Relaxed structures: In0.5Ga0.5P/In0.4375Ga0.5625P on In0.4375Ga0.5625P(001)

Each layer is strained to the substrate's lattice, and an alloy is one quasirandom cell.

A superlattice of the two layers (Ga26In22P48), relaxed in r2SCAN:
96
Lattice="7.9649 0 0 0 7.9649 0 0 0 33.9381" pbc="T T T"
Ga 7.925 4.022 0.603
Ga 4.01 4.013 0.657
Ga 4.018 7.927 0.682
In 7.93 7.933 0.67
P 1.976 3.986 1.889
P 2.099 0.002 2.025
P 5.977 4.086 2.005
P 5.864 7.858 2.14
In 2.03 2.039 3.5
In 5.94 2.03 3.505
In 2.021 5.931 3.499
Ga 5.935 5.928 3.495
P 7.851 5.967 4.857
P 0.004 1.985 4.98
P 4.089 5.861 4.975
P 3.984 2.104 5.098
Ga 4.022 4.021 6.46
In 7.929 4.016 6.452
In 4.016 7.929 6.456
In 7.92 7.919 6.455
P 2.096 4.09 7.823
P 5.87 3.985 7.937
P 1.984 7.852 7.943
P 5.97 0.003 8.057
In 2.018 2.026 9.298
Ga 5.936 2.031 9.316
Ga 2.024 5.931 9.292
Ga 5.945 5.939 9.303
P 0.001 5.86 10.571
P 7.855 2.108 10.678
P 3.985 5.965 10.661
P 4.084 1.992 10.769
Ga 4.009 4.013 12.034
Ga 4.02 7.926 12.028
In 7.931 7.933 12.033
Ga 7.925 4.021 12.056
P 2.004 3.986 13.306
P 2.106 0.002 13.375
P 5.944 4.089 13.422
P 5.86 7.859 13.491
In 2.065 2.012 14.884
In 5.914 2.007 14.887
In 2.054 5.958 14.883
Ga 5.913 5.959 14.882
P 7.858 5.973 16.194
P 0.008 1.989 16.312
P 4.093 5.964 16.414
P 3.99 1.995 16.534
Ga 4.023 4.014 17.793
In 7.93 4.019 17.776
Ga 4.023 7.929 17.811
In 7.931 7.925 17.777
P 2.096 4.09 19.14
P 2.083 7.857 19.168
P 5.888 0 19.28
P 5.871 3.983 19.253
In 2.038 2.007 20.575
Ga 5.921 2.01 20.591
Ga 2.045 5.957 20.564
Ga 5.928 5.958 20.577
P 0.003 5.888 21.825
P 7.857 2.087 21.935
P 3.987 5.972 21.955
P 4.087 1.988 22.064
Ga 4.01 4.015 23.316
Ga 7.925 4.024 23.296
Ga 4.021 7.928 23.323
In 7.932 7.934 23.321
P 1.995 3.986 24.571
P 2.104 0.003 24.664
P 5.955 4.092 24.688
P 5.863 7.862 24.779
In 2.06 2.019 26.161
In 5.92 2.016 26.164
In 2.049 5.952 26.16
Ga 5.918 5.957 26.159
P 7.858 5.97 27.477
P 0.008 1.993 27.596
P 4.093 5.957 27.685
P 3.99 2.001 27.805
Ga 4.02 4.014 29.074
In 7.927 4.02 29.063
Ga 4.022 7.927 29.075
In 7.93 7.925 29.056
P 2.097 4.09 30.424
P 2.088 7.855 30.439
P 5.866 3.982 30.538
P 5.881 7.964 30.551
Ga 2.047 5.961 31.842
In 2.041 2 31.851
Ga 5.916 2.002 31.868
Ga 5.923 5.962 31.856
P 0.002 5.898 33.094
P 7.856 2.075 33.202
P 3.985 5.976 33.241
P 4.086 1.982 33.348
